Relaxed point defects in Mg4Pd12B (Im-3m)

Each is one defect in a periodic cell, named by the atoms that it adds and removes. Nearby atoms may have rearranged, and its site needn't be the most stable one. Unless it was free, the lattice is the bulk crystal's, which may come from another functional.

One Mg vacancy (B4Mg15Pd48), relaxed in r2SCAN:
67
Lattice="-7.9658 -7.9658 0 -7.9658 0 7.9658 15.9316 15.9316 -15.9316" pbc="T T T"
B 7.988 7.988 -15.909
Pd 11.931 11.931 -14.029
Pd 7.984 7.984 -13.851
Mg 13.94 13.94 -13.94
Pd 5.967 7.962 -11.954
Pd 7.97 9.957 -11.952
Pd 9.868 11.931 -11.967
B 11.926 11.926 -11.971
Pd 11.938 14.001 -11.96
Mg 1.99 1.99 -9.954
Mg 5.965 5.965 -9.966
Pd 3.978 7.962 -9.964
Pd 7.962 7.962 -10.038
Mg 5.974 9.957 -9.957
Pd 7.971 11.953 -9.95
Mg 9.957 13.94 -9.957
Pd 3.972 3.972 -9.897
Pd 0.001 2.062 -7.965
Pd 1.991 3.979 -7.962
Pd 0.011 5.914 -7.955
Pd 3.978 5.967 -7.97
Pd 5.894 7.962 -7.97
B 7.961 7.961 -7.97
Pd 3.979 9.957 -7.962
Pd 5.982 11.953 -7.961
Pd 2.081 7.984 -7.948
Mg -1.988 1.99 -5.976
Mg 1.991 1.991 -5.974
Pd 0.004 3.979 -5.974
Pd 3.982 3.982 -6.045
Mg 1.993 5.971 -5.973
Mg 5.974 5.974 -5.974
Pd 3.979 7.97 -5.974
Pd 0.001 0.001 -5.904
B -3.978 -3.978 -3.978
Pd -3.979 -1.911 -3.979
Pd -1.984 0.005 -3.979
Pd 0.004 1.991 -3.987
Pd -1.931 3.972 -3.994
Pd 1.921 3.982 -3.984
Pd -0.004 5.967 -3.988
Pd 1.991 7.97 -3.987
Pd 3.965 9.868 -4.001
Pd 0.011 0.011 -2.052
Mg -1.982 -1.982 -1.982
Pd -3.979 0.005 -1.984
Mg -1.991 1.991 -1.991
Mg 1.993 1.993 -1.995
Pd -0.004 3.978 -1.999
Mg 1.991 5.974 -1.991
Pd -3.979 -3.979 -1.911
Pd -7.948 -5.885 0.018
Pd -5.974 -3.987 0.004
Pd -3.979 -1.984 0.005
Pd -5.904 0.001 0.001
Pd -2.052 0.011 0.011
Pd -3.987 1.991 0.004
Pd -1.999 3.978 -0.004
Pd -0.004 5.894 -0.004
Pd -7.962 -3.987 1.991
Mg -5.976 -1.988 1.99
Pd -3.987 0.004 1.991
Mg -1.995 1.993 1.993
Pd -9.877 -3.979 3.987
Pd -7.961 -1.984 3.987
Pd -5.974 0.004 3.979
Pd -3.984 1.921 3.982
